Relaxed structures from a DFT study of these cases:
- the reaction Hf(CF3COO)* + F* + CF3COOH(g) → Hf(CF3COO)2* + HF(g) at a top Hf atom (originally bonded to 6 F) on HfF4(100)
- the reaction Hf(CF3COO)2* + 2 F* → Hf vacancy + HfF2(CF3COO)2(g) at a top Hf atom (originally bonded to 6 F) on HfF4(100)
- the reaction Hf* + 4 F* → Hf vacancy + HfF4(g) at a top Hf atom (originally bonded to 6 F) on HfF4(100)
- the reaction Hf* + 4 F* + 2 CF3COOH(g) → Hf vacancy + HfF2(CF3COO)2(g) + 2 HF(g) at a top Hf atom (originally bonded to 6 F) on HfF4(100)
- the etch reaction HfF4(s) + 2 CF3COOH(g) → HfF2(CF3COO)2(g) + 2 HF(g) of bulk HfF4 (C2/c)
- a top Hf atom (originally bonded to 6 F) carrying 1 CF3COO (the surface has 1 F fewer) on HfF4(100)
- a top Hf atom (originally bonded to 6 F) carrying 2 CF3COO (the surface has 2 F fewer) on HfF4(100)

They can include metastable forms and reference structures, such as a clean host or a free molecule. Learned potentials proposed many of the starting structures, and made any amorphous part.

A slab (4 C, 132 F, 32 Hf and 4 O atoms), relaxed in r2SCAN+rVV10 with the first 54 atoms held:
172
Lattice="12.5099 0 0 -3.1301 12.1119 0 0 0 32.5" pbc="T T F"
F 6.862 3.337 6
F -0.847 4.198 6.009
F -0.958 9.393 6
F 3.844 10.254 6.009
F 12.185 1.041 6.611
F 3.534 3.062 6.595
F 4.365 7.097 6.611
F 8.224 9.118 6.595
F 9.27 5.714 6.898
F 1.45 11.769 6.898
F 7.005 0.626 7.086
F -0.815 6.682 7.086
F 9.272 3.13 7.294
F 1.452 9.186 7.294
Hf 7.364 2.529 7.61
Hf 10.753 4.718 7.566
Hf -0.456 8.585 7.61
Hf 2.933 10.774 7.566
F 1.586 2.205 8.095
F 6.276 8.261 8.095
F 4.196 5.037 8.199
F 8.885 11.093 8.199
F 5.468 2.561 8.308
F 10.158 8.617 8.308
F 11.482 2.902 8.389
F 3.661 8.958 8.389
Hf -0.117 1.059 8.47
Hf 3.429 3.119 8.461
Hf 4.573 7.115 8.47
Hf 8.118 9.175 8.461
F 7.421 4.031 8.985
F -0.319 5.206 9.028
F -0.399 10.087 8.985
F 4.371 11.262 9.028
F 1.973 4.347 9.243
F 6.662 10.404 9.243
F 10.512 0.708 9.254
F 3.602 1.217 9.28
F 8.157 1.512 9.276
F 6.129 6.044 9.302
F 2.691 6.764 9.254
F 8.292 7.274 9.28
F 0.337 7.568 9.277
F -1.691 12.1 9.302
F 9.638 5.04 9.384
F 1.818 11.096 9.384
F 0.243 1.979 10.409
F 4.248 3.604 10.396
Hf 7.881 5.522 10.368
Hf 1.084 5.927 10.354
F 4.932 8.034 10.41
F 8.938 9.661 10.396
Hf 0.06 11.578 10.368
Hf 5.774 11.983 10.354
F 7.161 0.304 11.424
F 8.663 3.904 11.445
F 6.287 4.602 11.417
F 2.781 5.408 11.416
F -0.659 6.36 11.432
F -1.54 10.652 11.402
F 7.466 11.461 11.427
F 4.662 0.392 11.511
F 2.283 0.916 11.515
F 9.443 1.514 11.504
F 0.611 4.206 11.452
F 9.351 6.443 11.516
F 6.975 6.982 11.508
F 1.616 7.574 11.515
F 0.838 9.973 11.468
F 5.298 10.259 11.456
Hf 0.918 2.271 12.336
F 2.783 3.081 12.337
Hf 4.383 4.426 12.306
Hf 5.605 8.33 12.334
F 7.47 9.144 12.35
Hf 9.078 10.484 12.313
F 0 0.392 12.364
F 4.691 6.449 12.361
F 5.172 2.574 12.738
F 11.426 2.57 12.709
F 3.606 8.628 12.725
F 9.849 8.623 12.738
Hf 5.956 0.709 13.121
F 7.563 2.05 13.105
Hf 9.433 2.865 13.104
F 10.345 4.751 13.057
Hf 10.653 6.771 13.126
F -0.27 8.126 13.1
Hf 1.608 8.929 13.131
F 2.518 10.806 13.072
F 0.894 3.632 13.93
F 8.062 4.202 13.948
F 5.68 4.771 13.925
F 5.596 9.666 13.949
F -2.102 10.815 13.899
F 4.034 0.526 14.016
F 9.74 0.952 13.999
F 1.652 1.241 14.015
F 3.169 4.859 13.971
F -0.252 5.801 14.013
F 8.747 6.57 14.019
F 1.904 7.024 14.005
F 6.361 7.275 14.003
F 0.274 10.245 14.026
F 7.877 10.915 14.008
F 4.454 11.823 13.978
F 6.092 1.456 15.042
F 10.133 3.191 15.015
Hf 1.445 5.273 15.084
Hf 7.164 5.661 15.066
F -1.735 7.569 15.065
F 2.353 9.244 15.06
Hf 6.126 11.333 15.083
Hf -0.68 11.75 15.11
F 0.641 0.024 16.037
F 2.218 3.652 16.129
F 6.67 3.903 16.135
F 5.383 6.176 16.078
F 6.917 9.695 16.133
F 8.33 0.768 16.172
F -0.16 4.439 16.196
F 8.875 5.151 16.168
F 0.566 6.84 16.219
F -1.086 9.973 16.176
F 4.527 10.443 16.209
F 1.099 11.271 16.199
F 2.9 6.006 16.322
F 7.624 7.213 16.384
F 7.497 12.063 16.434
F 2.803 1.126 16.489
Hf 6.871 2.013 16.974
Hf 10.455 4.067 16.97
Hf -0.891 8.067 16.982
Hf 2.633 10.164 16.993
F 11.39 2.247 17.064
F 4.823 2.325 17.067
F 3.472 8.249 17.205
F 9.591 8.616 17.213
F 6.219 0.072 17.347
F 8.739 2.91 17.273
F 10.843 6.143 17.257
F 0.933 9.011 17.319
Hf 4.346 6.495 17.818
Hf 7.672 8.679 17.798
Hf 12.102 0.399 17.879
Hf 2.943 2.716 17.864
F 4.134 4.454 17.949
F 5.725 8.152 18.056
F 1.093 1.841 18.153
O 6.394 5.648 18.391
F 7.941 10.556 18.37
F -2.143 11.377 18.527
F 6.764 2.253 18.833
F 10.554 4.057 18.836
O 1.793 4.213 18.916
O 2.539 6.336 18.922
F -0.924 8.078 18.855
F 2.802 10.121 18.863
F 11.169 0.909 19.431
C 1.86 5.381 19.366
F 3.562 1.972 19.469
F 8.016 7.85 19.455
C 6.073 5.759 19.6
O 4.962 6.283 19.902
F 8.164 4.864 20.221
F -0.306 5.619 20.262
C 0.979 5.675 20.608
C 6.98 5.206 20.713
F 1.245 6.872 21.111
F 6.39 4.124 21.232
F 1.22 4.747 21.536
F 7.141 6.11 21.674

A slab (4 C, 132 F, 32 Hf and 4 O atoms), relaxed in r2SCAN+rVV10 with the first 54 atoms held:
172
Lattice="12.5099 0 0 -3.1301 12.1119 0 0 0 32.5" pbc="T T F"
F 6.862 3.337 6
F -0.847 4.198 6.009
F -0.958 9.393 6
F 3.844 10.254 6.009
F 12.185 1.041 6.611
F 3.534 3.062 6.595
F 4.365 7.097 6.611
F 8.224 9.118 6.595
F 9.27 5.714 6.898
F 1.45 11.769 6.898
F 7.005 0.626 7.086
F -0.815 6.682 7.086
F 9.272 3.13 7.294
F 1.452 9.186 7.294
Hf 7.364 2.529 7.61
Hf 10.753 4.718 7.566
Hf -0.456 8.585 7.61
Hf 2.933 10.774 7.566
F 1.586 2.205 8.095
F 6.276 8.261 8.095
F 4.196 5.037 8.199
F 8.885 11.093 8.199
F 5.468 2.561 8.308
F 10.158 8.617 8.308
F 11.482 2.902 8.389
F 3.661 8.958 8.389
Hf -0.117 1.059 8.47
Hf 3.429 3.119 8.461
Hf 4.573 7.115 8.47
Hf 8.118 9.175 8.461
F 7.421 4.031 8.985
F -0.319 5.206 9.028
F -0.399 10.087 8.985
F 4.371 11.262 9.028
F 1.973 4.347 9.243
F 6.662 10.404 9.243
F 10.512 0.708 9.254
F 3.602 1.217 9.28
F 8.157 1.512 9.276
F 6.129 6.044 9.302
F 2.691 6.764 9.254
F 8.292 7.274 9.28
F 0.337 7.568 9.277
F -1.691 12.1 9.302
F 9.638 5.04 9.384
F 1.818 11.096 9.384
F 0.243 1.979 10.409
F 4.248 3.604 10.396
Hf 7.881 5.522 10.368
Hf 1.084 5.927 10.354
F 4.932 8.034 10.41
F 8.938 9.661 10.396
Hf 0.06 11.578 10.368
Hf 5.774 11.983 10.354
F 7.15 0.303 11.401
F 6.282 4.6 11.412
F 2.774 5.406 11.422
F -0.652 6.365 11.433
F -1.536 10.652 11.403
F 7.464 11.458 11.432
F 4.659 0.379 11.52
F 2.284 0.922 11.506
F 9.447 1.511 11.512
F 8.653 3.914 11.461
F 0.609 4.207 11.462
F 9.361 6.454 11.493
F 6.976 6.976 11.513
F 1.615 7.582 11.506
F 0.848 9.972 11.463
F 5.294 10.26 11.456
Hf 0.918 2.273 12.333
F 2.781 3.087 12.34
Hf 4.385 4.425 12.309
Hf 5.604 8.329 12.337
F 7.471 9.138 12.347
Hf 9.076 10.482 12.315
F -0.002 0.392 12.364
F 4.687 6.444 12.351
F 5.165 2.568 12.737
F 11.434 2.577 12.712
F 3.603 8.624 12.736
F 9.85 8.622 12.737
F 10.333 4.748 13.039
Hf 5.973 0.709 13.114
F 7.558 2.066 13.065
Hf 9.438 2.862 13.118
Hf 10.643 6.765 13.119
F -0.271 8.119 13.122
Hf 1.602 8.929 13.121
F 2.535 10.803 13.102
F 5.7 4.756 13.92
F 5.606 9.663 13.948
F -2.106 10.816 13.895
F 4.508 11.857 13.922
F 4.061 0.535 14.029
F 9.756 0.98 14.032
F 1.67 1.238 13.994
F 0.918 3.616 13.961
F 8.078 4.153 14.031
F 3.18 4.864 13.989
F -0.26 5.77 13.999
F 8.717 6.535 13.966
F 1.9 7.009 13.975
F 6.323 7.264 14.003
F 0.269 10.268 13.993
F 7.876 10.896 14.021
F 6.129 1.466 15.04
F 10.194 3.22 15.017
Hf 1.434 5.287 15.073
Hf 7.161 5.671 15.077
F -1.773 7.527 15.054
F 2.298 9.214 15.068
Hf 6.136 11.324 15.101
Hf -0.676 11.758 15.095
F 0.66 0.044 16.011
F 5.351 6.111 16.094
F 4.422 10.518 16.083
F 8.334 0.746 16.206
F 2.297 3.755 16.198
F 6.683 3.945 16.215
F -0.121 4.423 16.226
F 8.877 5.182 16.205
F 0.528 6.861 16.167
F 6.767 9.694 16.244
F -1.083 9.964 16.155
F 1.071 11.273 16.199
F 2.867 6.114 16.324
F 7.63 7.3 16.259
F 2.835 1.172 16.447
F 7.523 12.057 16.416
Hf 6.887 2.012 16.973
Hf 10.47 4.059 16.975
Hf -0.938 8.068 16.986
Hf 2.612 10.181 16.955
F 11.381 2.231 17.128
F 4.844 2.407 17.052
F 3.722 8.343 17.071
F 8.747 2.904 17.242
F 9.567 8.553 17.208
F 10.875 6.12 17.262
F 0.961 8.987 17.319
F 6.164 0.082 17.352
Hf 4.255 6.543 17.809
Hf 12.158 0.347 17.877
Hf 2.978 2.706 17.881
Hf 7.593 8.595 17.888
F 1.127 1.878 18.103
F 4.253 4.54 18.132
F 6.247 6.865 18.205
F 8.211 10.5 18.241
F -1.955 11.481 18.492
F 6.792 2.206 18.835
F 10.485 4.08 18.845
F 2.874 10.07 18.826
O 2.471 6.287 18.92
F -0.882 8.041 18.858
O 5.864 9.328 18.877
O 1.856 4.134 19.027
F 3.627 1.881 19.432
C 1.847 5.32 19.419
F 11.265 0.827 19.462
F 8.298 7.919 19.489
O 4.399 7.779 19.574
C 5.041 8.843 19.7
F -0.225 5.139 20.551
C 1.004 5.617 20.687
F 4.855 10.942 20.777
F 0.955 6.916 20.936
C 4.852 9.636 21.014
F 3.733 9.296 21.632
F 1.603 4.999 21.716
F 5.896 9.338 21.805

A slab (4 C, 132 F, 32 Hf and 4 O atoms), relaxed in r2SCAN+rVV10 with the first 54 atoms held:
172
Lattice="12.5099 0 0 -3.1301 12.1119 0 0 0 32.5" pbc="T T F"
F 6.862 3.337 6
F -0.847 4.198 6.009
F -0.958 9.393 6
F 3.844 10.254 6.009
F 12.185 1.041 6.611
F 3.534 3.062 6.595
F 4.365 7.097 6.611
F 8.224 9.118 6.595
F 9.27 5.714 6.898
F 1.45 11.769 6.898
F 7.005 0.626 7.086
F -0.815 6.682 7.086
F 9.272 3.13 7.294
F 1.452 9.186 7.294
Hf 7.364 2.529 7.61
Hf 10.753 4.718 7.566
Hf -0.456 8.585 7.61
Hf 2.933 10.774 7.566
F 1.586 2.205 8.095
F 6.276 8.261 8.095
F 4.196 5.037 8.199
F 8.885 11.093 8.199
F 5.468 2.561 8.308
F 10.158 8.617 8.308
F 11.482 2.902 8.389
F 3.661 8.958 8.389
Hf -0.117 1.059 8.47
Hf 3.429 3.119 8.461
Hf 4.573 7.115 8.47
Hf 8.118 9.175 8.461
F 7.421 4.031 8.985
F -0.319 5.206 9.028
F -0.399 10.087 8.985
F 4.371 11.262 9.028
F 1.973 4.347 9.243
F 6.662 10.404 9.243
F 10.512 0.708 9.254
F 3.602 1.217 9.28
F 8.157 1.512 9.276
F 6.129 6.044 9.302
F 2.691 6.764 9.254
F 8.292 7.274 9.28
F 0.337 7.568 9.277
F -1.691 12.1 9.302
F 9.638 5.04 9.384
F 1.818 11.096 9.384
F 0.243 1.979 10.409
F 4.248 3.604 10.396
Hf 7.881 5.522 10.368
Hf 1.084 5.927 10.354
F 4.932 8.034 10.41
F 8.938 9.661 10.396
Hf 0.06 11.578 10.368
Hf 5.774 11.983 10.354
F 7.169 0.32 11.431
F 8.676 3.889 11.418
F 6.293 4.595 11.428
F 2.77 5.397 11.415
F -0.655 6.368 11.423
F -1.536 10.649 11.398
F 7.46 11.452 11.422
F 4.67 0.391 11.508
F 2.284 0.914 11.514
F 9.445 1.507 11.516
F 0.603 4.206 11.461
F 9.362 6.447 11.491
F 6.977 6.972 11.53
F 1.619 7.578 11.516
F 0.844 9.974 11.467
F 5.292 10.257 11.462
F -0.002 0.392 12.336
Hf 0.918 2.272 12.33
F 2.785 3.072 12.331
Hf 4.382 4.423 12.307
F 4.68 6.441 12.326
Hf 5.599 8.326 12.342
Hf 9.075 10.486 12.309
F 7.468 9.135 12.365
F 11.435 2.563 12.735
F 3.604 8.622 12.75
F 9.855 8.63 12.725
F 5.18 2.575 12.757
F 10.365 4.749 13.037
Hf 5.959 0.703 13.129
Hf 9.436 2.866 13.1
Hf 10.649 6.777 13.108
F -0.275 8.135 13.097
Hf 1.599 8.939 13.132
F 2.523 10.804 13.08
F 7.563 2.054 13.16
F 8.074 4.26 13.846
F 3.141 4.855 13.95
F -2.109 10.832 13.888
F 4.01 0.53 13.983
F 9.741 0.965 14.023
F 1.629 1.249 14.006
F 0.911 3.631 13.952
F 5.644 4.785 13.955
F -0.249 5.806 13.995
F 8.742 6.586 13.953
F 1.888 7.037 13.997
F 6.258 7.237 14.039
F 5.604 9.654 13.965
F 0.267 10.26 14.018
F 7.873 10.94 13.989
F 4.477 11.812 13.965
F 10.096 3.205 15.023
Hf 7.201 5.654 15.039
F 6.061 1.35 15.074
Hf 1.423 5.294 15.064
F -1.738 7.548 15.058
F 2.316 9.257 15.082
Hf 6.138 11.328 15.094
Hf -0.69 11.767 15.101
F 0.653 0.053 16.038
F 6.814 3.755 15.971
F 3.033 6.099 16.145
F 7.695 7.312 16.15
F 6.982 9.744 16.118
F -1.118 9.975 16.137
F 8.321 0.73 16.202
F 2.243 3.8 16.24
F -0.173 4.431 16.168
F 8.861 5.144 16.182
F 0.592 6.845 16.247
F 4.482 10.428 16.226
F 1.059 11.319 16.206
F 2.824 1.219 16.425
F 5.62 5.821 16.411
F 7.501 12.091 16.448
Hf 6.886 1.994 16.977
F 4.846 2.454 17.041
Hf 10.457 4.053 16.989
Hf -0.941 8.07 16.992
Hf 2.577 10.206 17.008
F 11.411 2.247 17.117
F 10.847 6.126 17.221
F 8.766 2.875 17.318
F 3.257 8.261 17.301
F 9.584 8.63 17.275
F 0.851 9.086 17.342
F 6.167 0.094 17.385
F 5.633 8.052 17.351
Hf 4.232 6.554 17.739
Hf 7.581 8.598 17.783
Hf 12.134 0.35 17.895
Hf 2.977 2.725 17.89
F 1.141 1.842 18.146
F 4.194 4.546 18.142
F 8.089 10.496 18.327
F -2.032 11.412 18.516
F 8.02 6.995 18.716
F 6.752 2.279 18.828
F 10.557 4.098 18.855
O 2.459 6.311 18.869
F -0.892 7.976 18.866
F 2.81 10.163 18.881
O 1.828 4.16 19.029
F 3.636 1.892 19.432
C 1.852 5.351 19.406
F 11.242 0.865 19.469
O 5.034 7.055 19.597
O 6.421 8.835 19.628
C 5.57 8.08 20.126
F -0.246 5.393 20.487
C 1.036 5.675 20.687
F 1.163 6.949 21.025
C 5.104 8.375 21.573
F 1.501 4.911 21.682
F 3.785 8.216 21.666
F 5.427 9.603 21.943
F 5.703 7.497 22.387

A slab (4 C, 132 F, 32 Hf and 4 O atoms), relaxed in r2SCAN+rVV10 with the first 54 atoms held:
172
Lattice="12.5099 0 0 -3.1301 12.1119 0 0 0 32.5" pbc="T T F"
F 6.862 3.337 6
F -0.847 4.198 6.009
F -0.958 9.393 6
F 3.844 10.254 6.009
F 12.185 1.041 6.611
F 3.534 3.062 6.595
F 4.365 7.097 6.611
F 8.224 9.118 6.595
F 9.27 5.714 6.898
F 1.45 11.769 6.898
F 7.005 0.626 7.086
F -0.815 6.682 7.086
F 9.272 3.13 7.294
F 1.452 9.186 7.294
Hf 7.364 2.529 7.61
Hf 10.753 4.718 7.566
Hf -0.456 8.585 7.61
Hf 2.933 10.774 7.566
F 1.586 2.205 8.095
F 6.276 8.261 8.095
F 4.196 5.037 8.199
F 8.885 11.093 8.199
F 5.468 2.561 8.308
F 10.158 8.617 8.308
F 11.482 2.902 8.389
F 3.661 8.958 8.389
Hf -0.117 1.059 8.47
Hf 3.429 3.119 8.461
Hf 4.573 7.115 8.47
Hf 8.118 9.175 8.461
F 7.421 4.031 8.985
F -0.319 5.206 9.028
F -0.399 10.087 8.985
F 4.371 11.262 9.028
F 1.973 4.347 9.243
F 6.662 10.404 9.243
F 10.512 0.708 9.254
F 3.602 1.217 9.28
F 8.157 1.512 9.276
F 6.129 6.044 9.302
F 2.691 6.764 9.254
F 8.292 7.274 9.28
F 0.337 7.568 9.277
F -1.691 12.1 9.302
F 9.638 5.04 9.384
F 1.818 11.096 9.384
F 0.243 1.979 10.409
F 4.248 3.604 10.396
Hf 7.881 5.522 10.368
Hf 1.084 5.927 10.354
F 4.932 8.034 10.41
F 8.938 9.661 10.396
Hf 0.06 11.578 10.368
Hf 5.774 11.983 10.354
F 7.154 0.306 11.404
F 6.294 4.597 11.414
F 2.767 5.397 11.424
F -0.662 6.396 11.403
F 0.835 9.964 11.444
F -1.543 10.651 11.413
F 7.461 11.451 11.437
F 4.657 0.406 11.5
F 2.279 0.907 11.524
F 9.443 1.515 11.506
F 8.673 3.917 11.474
F 0.603 4.201 11.45
F 9.359 6.429 11.511
F 6.978 6.984 11.512
F 1.623 7.585 11.498
F 5.305 10.262 11.471
Hf 0.917 2.266 12.34
F 2.785 3.071 12.34
Hf 4.384 4.426 12.301
F 4.684 6.442 12.318
Hf 5.606 8.326 12.33
Hf 9.078 10.474 12.316
F -0.012 0.384 12.365
F 7.477 9.134 12.373
F 5.173 2.578 12.729
F 11.422 2.574 12.705
F 9.865 8.618 12.744
F 3.626 8.653 12.718
F 2.524 10.816 13.03
Hf 5.954 0.717 13.103
F 7.561 2.056 13.078
Hf 9.437 2.867 13.119
F 10.336 4.753 13.123
Hf 10.667 6.765 13.141
Hf 1.616 8.926 13.111
F -0.256 8.129 13.157
F -0.136 5.767 13.811
F 0.906 3.588 13.936
F 5.706 4.766 13.919
F 8.672 6.563 13.935
F 2.019 7.034 13.943
F 0.27 10.294 13.939
F -2.133 10.797 13.925
F 4.468 11.823 13.932
F 4.045 0.537 14.016
F 9.731 0.959 13.992
F 1.619 1.182 14.032
F 8.092 4.151 14.042
F 3.2 4.859 13.971
F 6.254 7.257 14.01
F 5.629 9.654 13.988
F 7.866 10.91 14.036
F 6.109 1.465 15.026
Hf 1.451 5.301 15.035
F 2.312 9.31 15.025
F 10.19 3.167 15.054
Hf 7.17 5.69 15.055
F -1.768 7.357 15.093
Hf 6.104 11.347 15.062
Hf -0.657 11.702 15.088
F 0.549 6.97 15.93
F 2.227 3.673 16.068
F -0.205 4.544 16.102
F -1.044 9.804 16.109
F 8.303 0.769 16.164
F 6.751 3.956 16.204
F 8.918 5.246 16.197
F 5.405 6.029 16.198
F 7.511 7.313 16.236
F 4.503 10.488 16.152
F 1.059 11.286 16.212
F -2.402 11.971 16.172
F 10.623 0.119 16.35
F 6.907 9.853 16.345
F 2.792 1.174 16.402
F 2.833 6.042 16.363
Hf 6.862 2.039 16.968
F 4.859 2.462 17.033
Hf 10.471 4.121 16.961
F 3.477 8.286 17.003
Hf 2.641 10.192 16.968
F 11.607 2.324 17.092
Hf -0.815 7.991 17.148
F 8.797 2.907 17.233
F 9.58 8.279 17.256
F 0.995 9.057 17.348
F 6.173 0.108 17.353
F 10.888 6.11 17.438
Hf 12.034 0.469 17.774
Hf 4.253 6.562 17.792
Hf 7.69 8.687 17.845
Hf 2.893 2.703 17.852
F 5.676 8.109 17.9
F 8.792 10.563 17.979
F 3.932 4.54 18.055
F 1.26 1.232 18.373
O 0.641 6.805 18.474
F 1.512 3.795 18.608
F 6.836 2.287 18.827
F 10.579 3.961 18.825
F -1.093 8.797 18.843
F 2.954 10.066 18.821
O 7.799 6.806 18.873
O 5.748 5.928 19.169
O 2.765 6.788 19.161
F 10.992 0.647 19.321
C 1.499 6.873 19.344
F 3.663 1.945 19.394
C 6.951 6.109 19.477
F 7.264 9.315 19.572
F 8.682 4.974 20.626
C 7.438 5.41 20.772
C 1.086 7.12 20.815
F -0.182 6.785 21.01
F 6.649 4.4 21.102
F 1.241 8.424 21.076
F 1.857 6.423 21.65
F 7.408 6.326 21.752

A molecule (4 C, 8 F, 1 Hf and 4 O atoms), relaxed in r2SCAN+rVV10:
17
pbc="F F F"
Hf -0.56 -0.982 1.19
F -2.213 -0.883 2.08
F 0.305 -2.458 1.97
O 0.629 0.563 2.057
C 0.141 1.458 1.288
C 0.663 2.898 1.449
F 1.983 2.917 1.249
F 0.412 3.325 2.69
F 0.082 3.717 0.583
O -0.725 1.172 0.438
O -1.271 -1.688 -0.693
C -0.15 -1.475 -1.267
C -0.042 -1.81 -2.767
F 1.171 -1.542 -3.23
F -0.304 -3.107 -2.953
F -0.938 -1.091 -3.448
O 0.818 -1.012 -0.633

A molecule (4 C, 8 F, 1 Hf and 4 O atoms), relaxed in r2SCAN+rVV10:
17
pbc="F F F"
Hf -0.136 -0.191 -0.918
F 0.825 0.825 -2.176
F -1.346 -1.557 -1.374
O 1.473 -1.747 -1.194
C 1.758 -1.6 0.012
C 2.896 -2.403 0.671
F 3.465 -3.227 -0.197
F 2.408 -3.113 1.692
F 3.819 -1.559 1.14
O 1.112 -0.775 0.737
O -1.842 1.228 -1.32
C -1.775 1.576 -0.123
C -2.728 2.638 0.459
F -3.462 2.088 1.431
F -2.015 3.641 0.977
F -3.537 3.118 -0.476
O -0.913 1.055 0.658
